Relaxed structures from a DFT study of the Σ19 (331) twin boundary in B20 CoSi

They can include metastable forms and reference structures, such as a clean host or a free molecule. Learned potentials proposed many of the starting structures, and made any amorphous part.

The cleaved cell (96 Co and 96 Si atoms, net moment 6.1 μB), relaxed in r2SCAN:
192
Lattice="6.1976 0 0 3.0988 13.5074 0 0 0 37.7937" pbc="T T F"
Si 1.611 6.212 6.7
Si 0.612 0.009 7.321
Si 5.373 11.338 7.28
Co 6.237 2.309 7.414
Co 6.032 9.175 7.357
Si 4.385 3.628 7.515
Co 3.703 5.807 7.505
Si 7.871 10.388 7.591
Co 2.167 8.069 7.796
Si 2.184 2.053 8.148
Si 6.912 4.325 8.157
Co 6.216 6.602 8.307
Si 4.669 1.07 8.433
Si 4.35 7.906 8.374
Co 5.887 13.336 8.366
Co 3.792 10.116 8.464
Co 8.376 12.287 8.728
Si 2.241 6.313 9.204
Co 2.877 4.031 9.27
Si 6.847 8.558 9.371
Co 6.195 10.886 9.392
Co 0.624 0.85 9.518
Si 4.74 5.354 9.528
Si 4.289 12.116 9.586
Co 5.256 2.979 9.74
Si 8.417 10.558 10.225
Co 3.054 1.611 10.297
Co 2.899 8.35 10.312
Co 6.87 5.105 10.396
Si 6.852 12.817 10.383
Si 1.209 2.888 10.584
Si 4.725 9.637 10.604
Co 5.309 7.261 10.708
Si 5.271 1.316 11.262
Co 3.089 5.86 11.277
Co 9.046 12.628 11.318
Si 3.736 3.55 11.361
Co 6.851 9.38 11.496
Si 7.436 7.154 11.595
Si 1.62 0.389 11.651
Co 5.299 11.571 11.771
Si 5.295 5.584 12.226
Co 5.945 3.388 12.305
Co 3.098 10.123 12.323
Si 3.757 7.804 12.366
Co 3.739 0.151 12.51
Si 1.626 4.649 12.609
Si 7.426 11.416 12.622
Co 2.196 2.331 12.753
Co 6.185 0.887 13.344
Co 5.95 7.619 13.308
Si 5.291 9.839 13.251
Si 3.742 12.082 13.387
Co 3.75 4.409 13.47
Si 4.318 2.179 13.63
Si 7.825 8.913 13.625
Co 2.206 6.585 13.734
Si 2.181 0.624 14.296
Co 6.201 5.141 14.321
Si 6.834 2.833 14.381
Co 5.942 11.916 14.35
Co 3.755 8.638 14.508
Si 4.328 6.425 14.651
Co 8.402 10.873 14.737
Si 7.812 13.2 14.651
Co 2.814 2.674 15.346
Si 2.195 4.888 15.264
Co 6.199 9.412 15.314
Si 6.851 7.065 15.361
Co 3.743 12.936 15.517
Si 4.71 3.951 15.604
Si 4.356 10.694 15.639
Co 5.274 1.644 15.789
Si 2.256 9.135 16.237
Co 3.064 0.145 16.395
Co 2.913 6.929 16.436
Si 6.83 11.372 16.379
Co 6.813 3.679 16.5
Si 1.213 1.469 16.745
Si 4.743 8.203 16.734
Co 5.305 5.825 16.79
Co 2.873 11.2 17.223
Co 3.177 4.473 17.25
Si 8.382 13.43 17.263
Si 3.672 2.18 17.391
Co 6.882 7.958 17.372
Si 7.409 5.581 17.743
Co 5.373 10.108 17.788
Si 4.719 12.351 17.883
Si 5.251 4.119 18.445
Si 7.526 10.002 18.416
Co 5.954 1.925 18.477
Si 3.88 6.36 18.527
Co 6.957 12.179 18.521
Co 3.208 8.722 18.603
Co 2.17 0.893 18.758
Si 7.636 7.443 19.292
Si 5.45 0.009 19.708
Si 3.904 2.103 19.708
Si 1.446 3.042 19.712
Co 3.047 11.203 19.676
Co 3.281 4.399 19.801
Co 5.467 7.622 19.828
Si 4.921 9.859 19.955
Co 7.11 5.432 20.091
Co 5.525 3.418 20.731
Co 3.08 6.937 20.69
Si 7.13 11.431 20.68
Co 3.374 0.114 20.79
Si 2.435 9.291 20.8
Si 4.951 5.627 20.946
Si 4.523 12.513 20.851
Co 0.873 1.272 21.075
Si 7.049 7.19 21.646
Co 3.118 2.66 21.741
Co 6.436 9.451 21.656
Si 2.438 4.976 21.781
Co 8.656 12.666 21.898
Si 4.973 1.38 22.023
Si 4.573 8.14 21.979
Co 4.019 10.514 22.063
Si 0.899 2.949 22.595
Co 6.427 5.14 22.667
Co 6.207 11.913 22.725
Si 2.432 0.716 22.772
Co 2.443 8.396 22.886
Si 4.564 3.882 23.006
Si 8.084 10.642 23.033
Co 3.987 6.21 23.118
Si 4.009 12.191 23.641
Co 0.259 0.903 23.706
Co 6.181 7.661 23.694
Si 5.537 9.973 23.752
Co 2.438 4.132 23.893
Si 1.861 6.368 24.005
Si 7.677 13.127 24.037
Co 3.998 1.941 24.155
Si 3.992 7.928 24.637
Co 6.193 3.386 24.699
Co 3.359 10.147 24.72
Si 5.535 5.698 24.751
Co 5.55 13.375 24.903
Si 1.865 2.095 25.012
Si 7.671 8.867 25.016
Co 7.101 11.185 25.144
Si 3.997 3.666 25.645
Co 3.34 5.887 25.718
Co 3.101 12.635 25.741
Si 5.551 1.428 25.782
Co 5.543 9.12 25.876
Si 1.466 4.594 26.012
Si 4.973 11.352 26.043
Co 7.08 6.92 26.104
Co 3.1 8.366 26.74
Si 7.109 12.894 26.672
Co 3.339 1.6 26.751
Si 2.46 10.692 26.788
Co 5.542 4.845 26.876
Si 4.955 7.084 27.002
Si 1.469 0.304 27.078
Co 0.893 2.632 27.147
Si 7.099 8.631 27.641
Co 3.096 4.094 27.715
Si 2.431 6.423 27.763
Co 6.451 10.852 27.764
Co 5.526 0.604 27.939
Si 4.586 9.573 28.042
Si 4.969 2.84 28.063
Co 4.03 11.901 28.23
Si 7.086 4.378 28.63
Co 6.402 6.578 28.647
Co 6.219 13.314 28.739
Si 2.446 2.165 28.774
Co 2.449 9.823 28.872
Si 8.072 12.018 29.137
Si 4.529 5.363 29.154
Co 4.002 7.682 29.216
Co 6.186 9.03 29.684
Co 6.455 2.364 29.77
Co 2.386 5.584 29.807
Si 0.838 0.077 29.906
Si 5.602 11.303 29.921
Si 1.839 7.766 30.057
Si 4.598 1.134 30.154
Co 4.038 3.405 30.151
Co 6.191 4.823 30.655
Si 4.09 9.454 30.656
Co 2.475 1.341 30.784
Si 5.688 7.079 30.838
Co 3.346 11.564 30.786
Si 1.892 3.581 30.945
Co 7.054 12.663 31.094
